Relaxed structures: YGa3

Films of YGa3 were cut with (0001) or (10-11) faces. Each has the bulk's composition, and bare surfaces. The in-plane lattice was held at the bulk's, and all atoms relaxed.

YGa3 (R-3m), relaxed in r2SCAN (VASP):
{"group": "R-3m", "cell": {"a": 6.21, "c": 27.456}, "sites": [["Ga", "18h", 0.0119, 0.506, 0.7083], ["Ga", "18h", 0.0527, 0.5263, 0.1233], ["Y", "6c", 0, 0, 0.1318], ["Y", "6c", 0, 0, 0.2876]]}

YGa3 (R-3m), relaxed in PBEsol (GPAW):
{"group": "R-3m", "cell": {"a": 6.122, "c": 27.56}, "sites": [["Ga", "18h", 0.0065, 0.5032, 0.7084], ["Ga", "18h", 0.0432, 0.5216, 0.1239], ["Y", "6c", 0, 0, 0.1303], ["Y", "6c", 0, 0, 0.2883]]}

The (0001) surface of YGa3 (R-3m), 9.2 Å film, relaxed in r2SCAN (VASP):
16
Lattice="6.2088 0 0 -3.1044 5.377 0 0 0 19.8869" pbc="T T F"
Ga 1.7 0.981 6.541
Ga 4.509 0.981 6.541
Ga 3.104 3.414 6.541
Y 0 3.585 6.73
Ga 3.104 0.251 8.821
Ga 1.769 2.563 8.821
Ga 4.44 2.563 8.821
Y 0 0 8.89
Y 0 3.585 10.997
Ga 1.769 1.021 11.066
Ga 4.44 1.021 11.066
Ga 3.104 3.334 11.066
Y 0 0 13.157
Ga 3.104 0.171 13.346
Ga 1.7 2.603 13.346
Ga 4.509 2.603 13.346

The (0001) surface of YGa3 (R-3m), 9.2 Å film, relaxed in PBEsol (GPAW):
16
Lattice="6.1224 0 0 -3.0612 5.3022 0 0 0 19.8869" pbc="T T F"
Ga 1.582 0.913 6.436
Ga 4.541 0.913 6.436
Ga 3.061 3.476 6.436
Y 0 3.535 6.611
Ga 3.061 0.216 8.769
Ga 1.717 2.543 8.769
Ga 4.405 2.543 8.769
Y 0 0 8.955
Y 0 3.535 10.932
Ga 1.717 0.991 11.118
Ga 4.405 0.991 11.118
Ga 3.061 3.319 11.118
Y 0 0 13.276
Ga 3.061 0.059 13.451
Ga 1.582 2.622 13.451
Ga 4.541 2.622 13.451

The (10-11) surface of YGa3 (R-3m), 10.4 Å film, relaxed in r2SCAN (VASP):
32
Lattice="6.2088 0 0 -3.1044 9.3298 0 0 0 22.0567" pbc="T T F"
Ga 3.104 3.272 6.462
Y 0 3.472 6.565
Ga 1.562 0.943 6.872
Ga 4.647 0.943 6.872
Ga 3.104 7.879 7.343
Y 0 7.77 7.36
Ga -1.806 5.496 7.658
Ga 1.806 5.496 7.658
Ga 1.792 2.864 8.877
Ga 4.417 2.864 8.877
Ga 3.104 0.487 9.508
Y 0 0.631 9.677
Ga 3.104 5.014 9.933
Ga -1.523 7.36 9.897
Ga 1.523 7.36 9.897
Y 0 4.768 10.351
Y 3.104 2.564 11.706
Ga 0 2.319 12.124
Ga -1.523 9.302 12.159
Ga 1.523 9.302 12.159
Y 3.104 6.701 12.38
Ga 0 6.845 12.548
Ga -1.312 4.469 13.18
Ga 1.312 4.469 13.18
Ga 1.298 1.836 14.399
Ga 4.911 1.836 14.399
Ga 3.104 8.783 14.714
Y 0 8.892 14.697
Ga -1.542 6.39 15.185
Ga 1.542 6.39 15.185
Y 3.104 3.861 15.492
Ga 0 4.061 15.595

The (10-11) surface of YGa3 (R-3m), 10.4 Å film, relaxed in PBEsol (GPAW):
32
Lattice="6.1224 0 0 -3.0612 9.3549 0 0 0 22.0567" pbc="T T F"
Ga 3.061 3.278 6.494
Y 0 3.442 6.599
Ga 1.536 0.926 6.91
Ga 4.586 0.926 6.91
Y 0 7.796 7.397
Ga 3.061 7.871 7.357
Ga -1.734 5.486 7.705
Ga 1.734 5.486 7.705
Ga 1.718 2.871 8.93
Ga 4.404 2.871 8.93
Ga 3.061 0.48 9.514
Y 0 0.589 9.676
Ga -1.511 7.37 9.906
Ga 1.511 7.37 9.906
Ga 3.061 5.016 10.012
Y 0 4.807 10.378
Y 3.061 2.545 11.679
Ga 0 2.336 12.045
Ga -1.511 9.337 12.15
Ga 1.511 9.337 12.15
Y 3.061 6.763 12.381
Ga 0 6.872 12.543
Ga -1.343 4.481 13.127
Ga 1.343 4.481 13.127
Ga 1.327 1.866 14.352
Ga 4.796 1.866 14.352
Ga 3.061 8.836 14.7
Y 0 8.911 14.66
Ga -1.525 6.426 15.147
Ga 1.525 6.426 15.147
Y 3.061 3.91 15.458
Ga 0 4.074 15.563
